Relaxed surfaces of Cu4SiP11 (P-4)

Miller indices refer to the conventional cell with roughly a = 5.2 Å, c = 10.1 Å. A slab's termination, or an adsorbate's site, needn't be the most stable one. Unless it was free, the lattice is the bulk crystal's, which may come from another functional.

A (001) slab (8 Cu, 22 P and 2 Si atoms), relaxed in r2SCAN with the first 16 atoms held:
32
Lattice="5.2119 0 0 0 5.2119 0 0 0 33.1998" pbc="T T F"
Si 0 0 12.151
Cu 2.606 2.606 12.151
P 1.291 1.322 13.44
P 3.921 3.89 13.44
Cu 2.606 0 14.707
P 0 2.606 14.683
P 3.917 1.313 15.968
P 1.295 3.899 15.968
Cu 0 0 17.231
P 2.606 2.606 17.231
P 1.313 1.295 18.494
P 3.899 3.917 18.494
P 2.606 0 19.779
Cu 0 2.606 19.755
P 3.89 1.291 21.022
P 1.322 3.921 21.022
P 1.951 2.855 7.252
Cu 0.35 4.38 7.626
P 3.572 3.792 8.334
P 1.174 1.116 8.365
Cu 5.133 2.617 9.513
P 2.579 0.012 9.663
P 3.877 1.308 10.862
P 1.303 3.906 10.874
Cu 2.604 2.605 22.33
Si 5.211 5.211 22.297
P 1.25 1.303 23.631
P 3.958 3.91 23.63
P 5.207 2.605 24.902
Cu 2.603 5.21 24.915
P 3.321 1.812 26.088
P 1.88 3.398 26.089

A (001) slab (16 Cu, 44 P and 4 Si atoms), relaxed in r2SCAN with the first 36 atoms held:
64
Lattice="5.2119 0 0 0 10.4238 0 0 0 34.4627" pbc="T T F"
P 3.89 1.291 12.178
P 1.322 3.921 12.178
P 3.89 6.503 12.178
P 1.322 9.132 12.178
P 2.606 0 13.421
Cu 0 2.606 13.444
P 2.606 5.212 13.421
Cu 0 7.818 13.444
P 1.313 1.295 14.706
P 3.899 3.917 14.706
P 1.313 6.507 14.706
P 3.899 9.129 14.706
Cu 0 0 15.968
P 2.606 2.606 15.968
Cu 0 5.212 15.968
P 2.606 7.818 15.968
P 3.917 1.313 17.231
P 1.295 3.899 17.231
P 3.917 6.525 17.231
P 1.295 9.111 17.231
Cu 2.606 0 18.493
P 0 2.606 18.516
Cu 2.606 5.212 18.493
P 0 7.818 18.516
P 1.291 1.322 19.759
P 3.921 3.89 19.759
P 1.291 6.534 19.759
P 3.921 9.102 19.759
Si 0 0 21.049
Cu 2.606 2.606 21.049
Si 0 5.212 21.049
Cu 2.606 7.818 21.049
P 3.89 1.291 22.339
P 1.322 3.921 22.339
P 3.89 6.503 22.339
P 1.322 9.132 22.339
P 0.834 4.473 7.403
P 4.378 5.951 7.403
P 5.01 2.717 8.251
P 0.202 7.706 8.251
Cu 2.606 5.212 8.488
Cu 2.606 0 8.677
P 1.21 1.464 9.471
P 4.002 8.96 9.471
P 3.839 3.832 9.715
P 1.373 6.592 9.715
Si 0 0 10.782
Cu 2.524 2.542 10.939
Si 0 5.212 10.922
Cu 2.688 7.882 10.939
P 2.606 0 23.561
Cu 5.136 2.671 23.557
Cu 0.076 7.752 23.557
P 2.606 5.212 23.678
P 1.217 1.351 24.768
P 3.995 9.073 24.768
P 3.814 3.777 24.987
P 1.398 6.647 24.987
Cu 0 5.212 25.812
Cu 0 0 26.052
P 2.377 2.499 26.202
P 2.835 7.924 26.202
P 3.423 0.769 27.125
P 1.789 9.655 27.125

A (100) slab (8 Cu, 22 P and 2 Si atoms), relaxed in r2SCAN with the first 16 atoms held:
32
Lattice="5.2119 0 0 0 10.1613 0 0 0 23.2799" pbc="T T F"
Cu 0 0 9.676
Cu 2.606 2.524 9.676
Si 0 5.081 9.676
P 2.606 7.613 9.676
P 1.295 1.263 10.989
P 3.921 3.791 10.998
P 1.322 6.37 10.967
P 3.899 8.898 10.971
P 2.606 0 12.282
P 0 2.548 12.282
Cu 2.606 5.081 12.282
Cu 0 7.637 12.282
P 3.917 1.263 13.575
P 1.291 3.791 13.566
P 3.89 6.37 13.597
P 1.313 8.898 13.593
P 3.048 9.817 7.054
P 4.604 2.903 7.157
Cu 2.99 4.449 7.678
Cu 4.742 8.393 7.678
P 3.909 1.213 8.316
P 1.042 3.638 8.354
P 3.897 6.398 8.357
P 1.528 9.018 8.387
Cu 2.631 2.606 14.899
Si 5.173 5.149 14.944
P 2.778 7.716 14.879
Cu 0.105 0.078 14.957
P 0.692 2.092 15.821
P 4.33 3.471 16.239
P 0.964 6.907 16.194
P 4.542 8.433 16.253

A (101) slab (12 Cu, 33 P and 3 Si atoms), relaxed in r2SCAN with the first 18 atoms held:
48
Lattice="5.2119 0 0 0 11.42 0 0 0 28.0743" pbc="T T F"
P 3.899 4.948 11.729
P 1.291 10.639 11.707
Cu 0 3.228 12.32
Cu 2.606 8.909 12.306
P 3.89 1.5 12.912
P 1.295 7.187 12.898
P 2.606 5.473 13.472
Si 0 11.183 13.472
P 1.313 3.751 14.063
P 3.921 9.433 14.06
P 2.606 2.017 14.628
P 0 7.741 14.635
P 1.322 0.322 15.21
P 3.917 6.007 15.199
Cu 0 4.284 15.791
Cu 2.606 9.994 15.791
P 1.291 8.261 16.345
P 3.899 2.57 16.367
P 2.016 2.237 7.249
Cu 2.326 0.127 8.101
Cu 5.089 5.232 8.076
P 1.293 9.518 8.215
P 3.664 3.535 8.264
P 2.73 7.892 8.71
Si 0.314 2.131 8.786
P 4.136 0.389 9.356
P 1.359 6.198 9.394
P 0.057 10.038 9.966
P 2.539 4.375 10.05
P 3.89 8.387 10.556
P 1.322 2.702 10.678
Cu 2.698 0.918 11.074
Cu 5.205 6.672 11.134
Cu 0.08 0.877 17.015
Cu 2.592 6.51 16.966
P 3.913 10.525 17.433
P 1.244 4.811 17.571
P 2.651 3.164 18.129
Si 5.15 8.787 18.079
P 1.506 1.408 18.752
P 3.944 6.97 18.755
P 2.891 11.099 19.247
P 0.088 5.285 19.432
P 3.88 3.642 19.888
P 1.088 9.711 19.861
Cu 4.958 1.654 20.038
Cu 2.452 7.954 20.05
P 4.549 10.974 20.813

A (113) slab (20 Cu, 55 P and 5 Si atoms), relaxed in r2SCAN with the first 28 atoms held:
80
Lattice="7.3708 0 0 3.6854 15.0164 0 0 0 26.3007" pbc="T T F"
P 1.843 4.53 11.131
Cu 5.528 4.514 11.114
P 3.664 9.834 11.448
P 7.392 9.826 11.455
Si 3.685 7.601 11.749
Cu 7.371 7.601 11.749
P 5.527 12.907 12.058
P 9.214 12.888 12.075
Cu 5.528 10.687 12.385
P 9.213 10.671 12.367
P 3.698 0.948 12.678
P 7.358 0.946 12.68
P 3.685 13.752 12.996
Cu 7.371 13.752 12.996
P 1.848 4.03 13.279
P 5.523 3.998 13.308
Cu 1.843 1.8 13.608
P 5.528 1.817 13.625
P 3.707 7.113 13.949
P 7.349 7.12 13.942
Cu 3.685 4.887 14.243
Si 7.371 4.887 14.243
P 5.529 10.175 14.569
P 9.212 10.193 14.552
P 5.528 7.958 14.861
Cu 9.213 7.974 14.878
P 7.358 13.249 15.174
P 3.698 13.251 15.172
P 1.708 3.61 6.791
P 5.766 3.449 6.915
P 4.777 1.671 7.607
P 7.306 6.399 7.626
Cu 2.5 1.768 7.728
P 3.693 6.231 7.899
Cu 3.776 4.019 7.977
P 7.497 4.244 8.077
P 5.538 9.345 8.219
Cu 1.847 7.259 8.607
P 9.248 9.45 8.62
P 5.542 7.191 8.71
P 7.237 12.563 8.835
P 3.649 12.608 9.088
Si 7.305 10.337 9.25
Cu 3.784 10.4 9.258
P 1.854 0.594 9.536
P 5.463 0.795 9.519
Cu 9.107 13.494 9.845
P 5.498 13.369 9.864
P 3.676 3.658 10.223
P 7.39 3.667 10.221
Cu 7.377 1.443 10.49
P 3.657 1.437 10.569
P 1.822 6.725 10.782
P 5.538 6.72 10.853
Cu 3.686 11.042 15.501
P 7.356 11.045 15.472
P 5.545 1.305 15.718
P 1.867 1.342 15.827
P 5.525 14.162 16.06
Cu 9.218 14.071 16.252
P 3.598 4.342 16.425
P 7.459 4.355 16.457
Si 3.766 2.115 16.815
Cu 7.372 2.091 16.839
Cu 5.519 5.298 16.937
P 1.893 7.307 17.038
P 5.421 7.502 17.051
P 1.863 5.147 17.509
Cu 7.408 8.35 17.504
P 3.458 10.38 17.646
P 7.284 10.543 17.641
Cu 5.306 11.502 18.045
P 3.611 8.217 18.101
P 5.259 13.719 18.196
Si 10.626 14.723 18.327
P 8.913 13.379 18.457
P 9.078 11.183 18.731
Cu 7.153 14.689 18.795
P 4.329 1.705 18.966
P 6.543 1.758 18.974

A (112) slab (16 Cu, 44 P and 4 Si atoms), relaxed in r2SCAN with the first 32 atoms held:
64
Lattice="7.3708 0 0 0 12.5531 0 0 0 23.874" pbc="T T F"
P 3.707 1.908 10.098
P 7.349 1.914 10.089
P 1.842 5.047 10.076
P 5.529 5.032 10.097
P 3.698 8.166 10.077
P 7.358 8.165 10.079
P 1.848 11.307 10.053
P 5.523 11.281 10.088
Cu 1.843 2.936 10.838
P 5.528 2.917 10.824
P 0 6.061 10.828
Cu 3.685 6.061 10.828
Cu 1.843 9.186 10.818
P 5.528 9.206 10.832
Si 0 12.338 10.828
Cu 3.685 12.338 10.828
P 5.533 9.143 13.036
P 1.844 2.868 13.08
P 5.527 2.883 13.059
P 0.013 6.002 13.06
P 3.673 6.001 13.062
P 1.837 9.117 13.072
P 0.022 12.297 13.081
P 3.664 12.303 13.073
P 1.843 0.753 13.807
Cu 5.528 0.772 13.821
Cu 0 3.897 13.811
P 3.685 3.897 13.811
P 1.843 7.042 13.816
Cu 5.528 7.023 13.802
Cu 0 10.174 13.811
Si 3.685 10.174 13.811
P 1.899 0.884 6.987
P 3.578 4.132 7.009
P 1.938 7.218 7.029
P 3.598 10.33 6.99
P 7.37 4.198 7.257
P 5.543 7.33 7.305
P 0.001 10.44 7.328
P 5.572 1.026 7.388
Si 3.647 2.034 7.845
Cu 0.111 2.058 7.825
Cu 0.102 8.304 7.849
Cu 5.443 11.428 7.842
P 1.839 5.155 7.866
Cu 5.443 5.192 7.852
P 3.695 8.291 7.884
P 1.855 11.428 7.872
P 1.72 0.748 16.049
P 3.647 3.842 16.033
P 1.702 6.972 15.992
P 5.557 0.588 16.065
P 7.16 3.665 16.053
P 7.167 10.125 16.11
P 3.697 10.179 16.079
P 5.337 6.73 16.151
Si 7.098 7.957 16.167
Cu 3.693 1.674 16.344
Cu 1.652 4.787 16.26
Cu 1.717 11.122 16.317
Cu 3.605 8.016 16.387
P 7.284 1.646 16.943
P 5.438 4.682 16.976
P 5.438 11.143 17.005

A (111) slab (12 Cu, 33 P and 3 Si atoms), relaxed in r2SCAN with the first 20 atoms held:
48
Lattice="7.3708 0 0 3.6854 10.809 0 0 0 24.1332" pbc="T T F"
Cu 1.843 5.295 10.134
P 5.528 5.272 10.126
P 1.848 1.058 10.535
P 5.523 1.043 10.575
Cu 3.685 2.263 10.995
Si 7.371 2.263 10.995
P 3.673 8.855 11.426
P 7.383 8.855 11.424
Cu 5.528 10.04 11.855
P 9.213 10.063 11.863
P 9.214 5.848 12.308
P 5.527 5.856 12.284
P 3.685 7.039 12.727
Cu 7.371 7.039 12.727
P 3.664 2.849 13.162
P 7.392 2.846 13.172
P 1.843 4.016 13.591
Cu 5.528 4.038 13.599
P 5.523 10.596 14.04
P 9.219 10.611 13.999
P 5.761 2.428 6.839
P 2.08 2.068 7.009
Cu 7.638 3.139 7.781
Si 3.977 2.823 7.908
P 7.269 10.008 7.899
P 3.586 10.237 8.239
Cu 5.395 0.676 8.289
P 1.817 0.434 8.432
P 5.601 7.048 8.774
P 9.214 7.177 8.94
Cu 3.746 8.309 9.267
P 7.401 8.289 9.296
P 3.71 4.136 9.695
P 7.356 4.116 9.728
Si 3.677 0.998 14.48
Cu 7.355 1.067 14.703
P 7.302 7.521 14.919
P 3.801 7.624 14.902
Cu 9.193 8.612 14.916
P 5.562 8.819 15.448
P 1.854 4.644 15.71
Cu 3.859 5.558 15.713
P 5.751 4.501 15.823
P 7.458 5.784 16.346
P 5.992 2.397 16.358
Cu 2.191 2.622 16.575
P 4.073 1.368 16.658
P 7.716 1.405 16.96

A (110) slab (24 Cu, 66 P and 6 Si atoms), relaxed in r2SCAN:
96
Lattice="7.3708 0 0 0 20.3227 0 0 0 25.2067" pbc="T T F"
P 7.322 1.453 6.676
P 3.39 6.428 6.702
P 7.004 6.226 7.036
P 3.523 1.157 7.113
Cu 5.44 2.313 7.478
Cu 1.525 7.356 7.527
P 1.641 2.158 7.642
P 5.103 7.123 7.644
P 2.079 13.98 8.52
Cu 0.272 0.311 8.69
Cu 3.765 5.329 8.708
P 3.573 10.221 8.782
P 1.925 3.935 8.898
Si 0.026 5.121 8.95
P 5.317 8.889 8.902
P 5.777 13.763 8.918
P 2.061 19.092 8.86
P 3.827 0.114 9.011
P 5.74 19.41 8.976
P 5.52 3.876 9.054
P 1.837 8.915 9.078
Cu 3.911 14.972 9.276
Cu 7.221 9.818 9.358
Si 0.354 14.73 9.496
Cu 1.785 12.875 10.52
P 0.078 16.648 10.627
Cu 5.577 17.924 10.596
P 7.338 1.351 10.739
P 3.588 11.428 10.696
P 3.74 16.627 10.738
P 1.902 17.885 10.705
P 3.656 1.364 10.843
Cu 1.82 2.635 10.771
P 5.461 2.616 10.839
P 0.038 6.364 10.849
P 3.708 6.393 10.803
Cu 5.582 7.68 10.814
P 7.342 11.461 10.827
P 5.456 12.671 10.756
P 1.86 7.593 10.864
P 7.365 0.031 12.527
P 1.836 13.995 12.536
P 5.555 13.986 12.534
Cu 0.006 15.311 12.458
P 5.493 19.073 12.513
Cu 3.709 0.062 12.637
Si 3.666 5.097 12.647
P 5.508 8.965 12.626
Cu 3.662 10.223 12.57
Si 3.704 15.259 12.559
P 1.862 19.126 12.581
P 1.815 3.825 12.673
P 5.535 3.833 12.671
Cu 7.365 5.15 12.748
P 1.878 8.912 12.693
P 0.006 10.192 12.68
P 5.511 17.755 14.342
P 0.029 1.3 14.38
P 3.715 11.525 14.363
P 1.91 12.778 14.367
Cu 5.551 12.796 14.436
P 7.333 16.526 14.358
P 3.663 16.554 14.404
Cu 1.789 17.841 14.393
P 3.782 1.267 14.511
P 1.915 2.51 14.451
P 3.631 6.465 14.469
P 5.468 7.723 14.501
P 0.033 11.513 14.468
P 7.293 6.487 14.58
Cu 1.794 7.762 14.611
Cu 5.586 2.713 14.687
Si 7.017 4.569 15.71
Cu 0.149 19.98 15.849
Cu 3.46 4.81 15.931
P 5.533 19.077 16.129
P 1.63 9.249 16.231
P 3.544 10.275 16.196
P 1.851 14.037 16.153
P 1.594 3.602 16.288
P 5.309 8.93 16.346
P 5.446 14.096 16.309
Si 7.345 15.283 16.257
P 2.053 19.05 16.304
P 3.798 0.06 16.425
Cu 7.099 10.473 16.516
Cu 3.605 15.49 16.499
P 5.291 3.818 16.687
P 5.73 12.32 17.565
P 2.268 17.285 17.562
Cu 1.931 12.475 17.729
Cu 5.846 17.517 17.68
P 3.848 11.318 18.094
P 0.367 16.387 18.17
P 0.049 11.615 18.531
P 3.981 16.589 18.504
